Relaxed structures: Fm-3m Ag(110) on P21/m Ta2Se3(10-1)

6 cells of Ag(110) on 2 of Ta2Se3(10-1), with [1-1-1] along [010]; the film is strained by −0.9% and −3.4% in the plane and +2.5% along its normal. The learned potential PET-MAD placed the film on the substrate, for up to three pairs of terminations. DFT then relaxed up to 6 Å on each side of the interface, with the rest of the substrate held and the rest of the film rigid, and the same atoms of each slab alone.

The interface (Ag48Se24Ta16), relaxed in r2SCAN+rVV10:
88
Lattice="6.8299 0 0 0 9.912 0 0 0 35.84" pbc="T T F"
Se 2.565 6.409 6.949
Se 5.98 6.409 6.949
Se 0.859 9.642 7.08
Se 4.274 9.642 7.08
Se 0.859 3.419 7.375
Se 4.274 3.419 7.375
Ta 2.567 1.585 7.897
Ta 5.982 1.585 7.897
Ta 2.563 8.292 8.663
Ta 5.978 8.292 8.663
Ta 0.856 5.808 8.774
Ta 4.271 5.808 8.774
Ta 0.857 2.616 9.913
Ta 4.272 2.616 9.913
Se 2.566 0.7 10.24
Se 5.981 0.7 10.24
Se 0.856 7.702 10.448
Se 4.27 7.702 10.448
Se 2.566 4.604 10.549
Se 5.981 4.604 10.549
Se 0.861 2.491 12.824
Se 4.27 2.452 12.93
Se 2.587 9.249 13.049
Se 5.99 9.261 12.971
Se 0.859 6.321 13.261
Se 4.285 6.301 13.275
Ta 2.566 4.436 13.623
Ta 5.993 4.43 13.623
Ta 6.176 1.24 14.643
Ta 2.365 1.285 14.65
Ta 0.819 8.624 14.801
Ta 4.364 8.588 14.8
Ta 0.855 5.431 15.649
Ta 4.316 5.41 15.68
Se 6.024 3.546 16.113
Se 2.55 3.578 16.138
Se 4.269 0.641 16.373
Se 2.588 7.349 16.389
Se 5.986 7.358 16.44
Se 0.868 0.523 16.586
Ag 6.032 5.744 18.649
Ag 1.446 2.526 18.743
Ag 3.743 4.184 18.655
Ag 5.99 0.869 18.795
Ag 1.471 7.421 18.817
Ag 3.729 9.131 18.751
Ag 1.452 0.027 20.182
Ag 3.716 1.703 20.174
Ag 5.987 3.353 20.16
Ag 1.455 4.959 20.155
Ag 3.782 6.598 20.153
Ag 6.021 8.273 20.181
Ag 1.446 2.503 21.648
Ag 3.73 4.158 21.648
Ag 3.735 9.092 21.628
Ag 5.999 0.861 21.657
Ag 6.025 5.801 21.66
Ag 1.469 7.439 21.652
Ag 1.46 0.021 23.121
Ag 3.728 1.67 23.117
Ag 6.008 3.329 23.128
Ag 1.464 4.973 23.12
Ag 3.736 6.624 23.114
Ag 6.011 8.282 23.13
Ag 6.012 0.847 24.592
Ag 1.459 2.499 24.592
Ag 3.735 4.151 24.592
Ag 6.012 5.803 24.592
Ag 1.459 7.455 24.592
Ag 3.735 9.107 24.592
Ag 1.462 0.026 26.057
Ag 3.739 1.678 26.057
Ag 6.016 3.33 26.057
Ag 1.462 4.982 26.057
Ag 3.739 6.634 26.057
Ag 6.016 8.286 26.057
Ag 6.012 0.85 27.574
Ag 1.459 2.502 27.574
Ag 3.735 4.154 27.574
Ag 6.012 5.806 27.574
Ag 1.459 7.458 27.574
Ag 3.735 9.11 27.574
Ag 1.458 0.025 28.956
Ag 3.734 1.677 28.956
Ag 6.011 3.329 28.956
Ag 1.458 4.981 28.956
Ag 3.734 6.633 28.956
Ag 6.011 8.285 28.956

The strained slab of Fm-3m Ag(110) alone (Ag48), relaxed in r2SCAN+rVV10:
48
Lattice="6.8299 0 0 0 9.912 0 0 0 24" pbc="T T F"
Ag 6.026 0.84 6.895
Ag 1.473 2.489 6.892
Ag 3.748 4.146 6.893
Ag 6.023 5.802 6.89
Ag 1.467 7.455 6.894
Ag 3.744 9.106 6.895
Ag 1.471 0.016 8.288
Ag 3.749 1.667 8.28
Ag 6.026 3.32 8.277
Ag 1.47 4.972 8.272
Ag 3.746 6.625 8.275
Ag 6.022 8.276 8.283
Ag 6.024 0.845 9.801
Ag 1.473 2.495 9.798
Ag 3.75 4.146 9.798
Ag 6.023 5.797 9.799
Ag 1.474 7.446 9.798
Ag 3.749 9.102 9.802
Ag 1.469 0.013 11.262
Ag 3.746 1.665 11.262
Ag 6.023 3.317 11.264
Ag 1.471 4.968 11.259
Ag 3.745 6.621 11.264
Ag 6.025 8.271 11.263
Ag 6.021 0.837 12.745
Ag 1.467 2.489 12.745
Ag 3.744 4.141 12.745
Ag 6.021 5.793 12.745
Ag 1.467 7.445 12.745
Ag 3.744 9.097 12.745
Ag 1.471 0.016 14.21
Ag 3.748 1.668 14.21
Ag 6.024 3.32 14.21
Ag 1.471 4.972 14.21
Ag 3.748 6.624 14.21
Ag 6.024 8.276 14.21
Ag 6.021 0.84 15.727
Ag 1.468 2.492 15.727
Ag 3.744 4.144 15.727
Ag 6.021 5.796 15.727
Ag 1.468 7.448 15.727
Ag 3.744 9.1 15.727
Ag 1.466 0.014 17.11
Ag 3.743 1.666 17.11
Ag 6.02 3.318 17.11
Ag 1.466 4.97 17.11
Ag 3.743 6.622 17.11
Ag 6.02 8.274 17.11
